Relaxed structures: Sc5S7

In Sc5S7, one S atom in 21 (site 4 of 4) was replaced by O or Se. All runs used one cell of 36 atoms, in which the atoms and the lattice relaxed.

Sc5S7 (C2/m), relaxed in r2SCAN:
{"group": "C2/m", "cell": {"a": 12.056, "b": 3.579, "c": 11.07, "beta": 104.27}, "sites": [["S", "2d", 0, 0.5, 0.5], ["S", "4i", 0.0402, 0, 0.7857], ["S", "4i", 0.1582, 0.5, 0.0511], ["S", "4i", 0.2406, 0.5, 0.3545], ["Sc", "2a", 0, 0, 0], ["Sc", "4i", 0.1123, 0, 0.4225], ["Sc", "4i", 0.1998, 0.5, 0.8147]]}

Sc5S7 (C2/m), relaxed in PBEsol:
{"group": "C2/m", "cell": {"a": 11.895, "b": 3.537, "c": 10.935, "beta": 104.22}, "sites": [["S", "2d", 0, 0.5, 0.5], ["S", "4i", 0.0391, 0, 0.785], ["S", "4i", 0.1592, 0.5, 0.0504], ["S", "4i", 0.2413, 0.5, 0.3526], ["Sc", "2a", 0, 0, 0], ["Sc", "4i", 0.1133, 0, 0.4225], ["Sc", "4i", 0.1999, 0.5, 0.8132]]}

Sc5S7 (C2/m), relaxed in r2SCAN+D3(BJ)-ATM:
{"group": "C2/m", "cell": {"a": 12.001, "b": 3.565, "c": 11.021, "beta": 104.27}, "sites": [["S", "2d", 0, 0.5, 0.5], ["S", "4i", 0.0398, 0, 0.7854], ["S", "4i", 0.1583, 0.5, 0.0511], ["S", "4i", 0.2409, 0.5, 0.3541], ["Sc", "2a", 0, 0, 0], ["Sc", "4i", 0.1125, 0, 0.4224], ["Sc", "4i", 0.1998, 0.5, 0.8142]]}

O substituting for S (site 4 of 4) in Sc5S7 (C2/m), 1 in 21, relaxed in r2SCAN:
36
Lattice="5.9734 -5.3204 -0.0579 -5.9734 -5.3204 0.0579 2.7996 0 -10.7773" pbc="T T T"
S 4.54 -5.32 -10.27
S 4.595 -8.9 -10.218
S 4.595 -1.741 -10.218
Sc 5.866 -7.103 -8.794
Sc 5.866 -3.538 -8.794
S 1.705 -7.047 -8.519
Sc -0.213 -5.32 -8.509
S 7.711 -5.32 -8.544
S 1.705 -3.594 -8.519
S 4.668 -5.32 -7.013
S -1.32 -7.108 -6.898
S -1.32 -3.533 -6.898
Sc 2.933 -7.084 -6.254
Sc 2.933 -3.557 -6.254
Sc -3.04 -5.32 -6.161
S 1.359 -8.862 -5.445
S 1.34 -5.32 -5.439
S 1.359 -1.779 -5.445
Sc 5.805 -5.32 -4.601
Sc -0.163 -7.108 -4.491
Sc -0.163 -3.533 -4.491
S 4.078 -7.077 -3.866
S 4.078 -3.564 -3.866
S -1.876 -5.32 -3.759
S 1.124 -7.169 -2.302
S 1.124 -3.472 -2.302
S -4.862 -5.32 -2.241
Sc 2.886 -5.32 -2.06
Sc -2.945 -6.946 -1.795
Sc -2.945 -3.695 -1.795
O -1.491 -5.32 -0.741
S -1.729 -8.854 -0.535
S -1.729 -1.787 -0.535
Sc -0.163 -6.887 -0.124
Sc -0.163 -3.754 -0.124
Sc -5.93 -5.32 0.053

O substituting for S (site 4 of 4) in Sc5S7 (C2/m), 1 in 21, relaxed in PBEsol:
36
Lattice="5.895 -5.2595 -0.0581 -5.895 -5.2595 0.0581 2.7645 0 -10.6449" pbc="T T T"
S 4.54 -8.783 -10.101
S 4.501 -5.259 -10.143
S 4.54 -1.736 -10.101
Sc 5.791 -7.02 -8.655
Sc 5.791 -3.499 -8.655
S 1.703 -6.965 -8.407
Sc -0.205 -5.259 -8.43
S 7.628 -5.259 -8.44
S 1.703 -3.554 -8.407
S 4.613 -5.259 -6.938
S -1.294 -7.029 -6.833
S -1.294 -3.49 -6.833
Sc 2.902 -7.005 -6.17
Sc 2.902 -3.514 -6.17
Sc -2.99 -5.259 -6.091
S 1.326 -8.763 -5.395
S 1.324 -5.259 -5.367
S 1.326 -1.756 -5.395
Sc 5.709 -5.259 -4.539
Sc -0.174 -7.024 -4.44
Sc -0.174 -3.495 -4.44
S 4.005 -7.008 -3.783
S 4.005 -3.511 -3.783
S -1.869 -5.259 -3.707
S 1.103 -7.106 -2.278
S 1.103 -3.413 -2.278
S -4.798 -5.259 -2.228
Sc 2.846 -5.259 -2.039
Sc -2.889 -6.874 -1.796
Sc -2.889 -3.645 -1.796
O -1.473 -5.259 -0.74
S -1.724 -8.758 -0.508
S -1.724 -1.761 -0.508
Sc -0.15 -6.815 -0.117
Sc -0.15 -3.703 -0.117
Sc -5.845 -5.259 0.046

O substituting for S (site 4 of 4) in Sc5S7 (C2/m), 1 in 21, relaxed in r2SCAN+D3(BJ)-ATM:
36
Lattice="5.9465 -5.2996 -0.0581 -5.9465 -5.2996 0.0581 2.7877 0 -10.7282" pbc="T T T"
S 4.575 -8.861 -10.174
S 4.524 -5.3 -10.221
S 4.575 -1.738 -10.174
Sc 5.841 -7.075 -8.743
Sc 5.841 -3.524 -8.743
S 1.706 -7.02 -8.478
Sc -0.207 -5.3 -8.479
S 7.683 -5.3 -8.503
S 1.706 -3.579 -8.478
S 4.649 -5.3 -6.984
S -1.311 -7.081 -6.872
S -1.311 -3.518 -6.872
Sc 2.923 -7.057 -6.224
Sc 2.923 -3.542 -6.224
Sc -3.022 -5.3 -6.133
S 1.35 -8.828 -5.424
S 1.335 -5.3 -5.413
S 1.35 -1.771 -5.424
Sc 5.774 -5.3 -4.58
Sc -0.166 -7.08 -4.472
Sc -0.166 -3.52 -4.472
S 4.055 -7.053 -3.84
S 4.055 -3.546 -3.84
S -1.872 -5.3 -3.735
S 1.115 -7.143 -2.294
S 1.115 -3.456 -2.294
S -4.846 -5.3 -2.236
Sc 2.874 -5.3 -2.055
Sc -2.931 -6.921 -1.795
Sc -2.931 -3.678 -1.795
O -1.488 -5.3 -0.734
S -1.723 -8.821 -0.53
S -1.723 -1.778 -0.53
Sc -0.159 -6.863 -0.121
Sc -0.159 -3.737 -0.121
Sc -5.904 -5.3 0.052

Se substituting for S (site 4 of 4) in Sc5S7 (C2/m), 1 in 21, relaxed in r2SCAN:
36
Lattice="6.0452 -5.3835 0.0002 -6.0452 -5.3835 -0.0002 2.7281 0 -10.74" pbc="T T T"
Sc 2.768 -7.224 -10.718
Sc 2.768 -3.543 -10.718
Sc 2.727 0 -10.737
S 4.508 -8.983 -10.18
S 4.506 -5.383 -10.186
S 4.508 -1.784 -10.18
Sc 5.858 -7.18 -8.76
Sc 5.858 -3.587 -8.76
Sc -0.203 -5.383 -8.687
S 1.656 -7.183 -8.43
S 7.696 -5.383 -8.436
S 1.656 -3.584 -8.43
S -1.379 -7.184 -6.926
S 4.671 -5.383 -6.924
S -1.379 -3.583 -6.926
Sc 2.93 -7.176 -6.203
Sc -3.117 -5.383 -6.205
Sc 2.93 -3.591 -6.203
S 1.355 -5.383 -5.383
S 1.374 -8.971 -5.348
S 1.374 -1.796 -5.348
Sc -0.206 -7.178 -4.543
Sc 5.842 -5.383 -4.539
Sc -0.206 -3.589 -4.543
S 4.103 -7.175 -3.81
S -1.947 -5.383 -3.832
S 4.103 -3.592 -3.81
S 1.063 -7.157 -2.301
S -4.98 -5.383 -2.306
S 1.063 -3.61 -2.301
Sc -3.155 -7.216 -2.065
Sc -3.155 -3.551 -2.065
Sc 2.934 -5.383 -1.967
S -1.769 -8.971 -0.552
Se -1.789 -5.383 -0.555
S -1.769 -1.796 -0.552

Se substituting for S (site 4 of 4) in Sc5S7 (C2/m), 1 in 21, relaxed in PBEsol:
36
Lattice="5.9651 -5.3218 -0.0001 -5.9651 -5.3218 0.0001 2.6926 0 -10.6063" pbc="T T T"
Sc 2.736 -7.142 -10.587
Sc 8.652 -5.322 -10.601
Sc 2.736 -3.501 -10.587
S 4.467 -8.884 -10.062
S 4.461 -5.322 -10.067
S 4.467 -1.759 -10.062
Sc 5.774 -7.097 -8.636
Sc -0.202 -5.322 -8.554
Sc 5.774 -3.547 -8.636
S 1.645 -7.102 -8.32
S 7.605 -5.322 -8.321
S 1.645 -3.541 -8.32
S -1.351 -7.105 -6.861
S 4.624 -5.322 -6.861
S -1.351 -3.538 -6.861
Sc 2.901 -7.092 -6.125
Sc -3.063 -5.322 -6.125
Sc 2.901 -3.552 -6.125
S 1.363 -8.867 -5.272
S 1.329 -5.322 -5.328
S 1.363 -1.776 -5.272
Sc -0.215 -7.097 -4.487
Sc 5.757 -5.322 -4.486
Sc -0.215 -3.546 -4.487
S -1.93 -5.322 -3.758
S 4.039 -7.088 -3.746
S 4.039 -3.556 -3.746
S 1.036 -7.067 -2.28
S -4.93 -5.322 -2.281
S 1.036 -3.577 -2.28
Sc -3.116 -7.132 -2.055
Sc -3.116 -3.512 -2.055
Sc 2.904 -5.322 -1.961
S -1.759 -8.866 -0.54
Se -1.781 -5.322 -0.537
S -1.759 -1.778 -0.54

Se substituting for S (site 4 of 4) in Sc5S7 (C2/m), 1 in 21, relaxed in r2SCAN+D3(BJ)-ATM:
36
Lattice="6.0175 -5.3616 -0.0004 -6.0175 -5.3616 0.0004 2.7167 0 -10.69" pbc="T T T"
Sc 2.757 -7.194 -10.669
Sc 8.732 -5.362 -10.687
Sc 2.757 -3.529 -10.669
S 4.49 -8.947 -10.132
S 4.487 -5.362 -10.139
S 4.49 -1.776 -10.132
Sc 5.829 -7.15 -8.712
Sc 5.829 -3.573 -8.712
Sc -0.201 -5.362 -8.64
S 1.654 -7.154 -8.388
S 7.667 -5.362 -8.394
S 1.654 -3.569 -8.388
S -1.368 -7.156 -6.899
S 4.655 -5.362 -6.899
S -1.368 -3.568 -6.899
Sc 2.92 -7.146 -6.175
Sc -3.099 -5.362 -6.177
Sc 2.92 -3.577 -6.175
S 1.349 -5.362 -5.359
S 1.37 -8.934 -5.321
S 1.37 -1.789 -5.321
Sc -0.207 -7.149 -4.521
Sc 5.814 -5.362 -4.519
Sc -0.207 -3.574 -4.521
S 4.082 -7.144 -3.789
S -1.941 -5.362 -3.808
S 4.082 -3.579 -3.789
S 1.053 -7.126 -2.293
S -4.963 -5.362 -2.297
S 1.053 -3.597 -2.293
Sc -3.141 -7.185 -2.061
Sc -3.141 -3.538 -2.061
Sc 2.922 -5.362 -1.967
Se -1.782 -5.362 -0.552
S -1.763 -8.934 -0.55
S -1.763 -1.789 -0.55
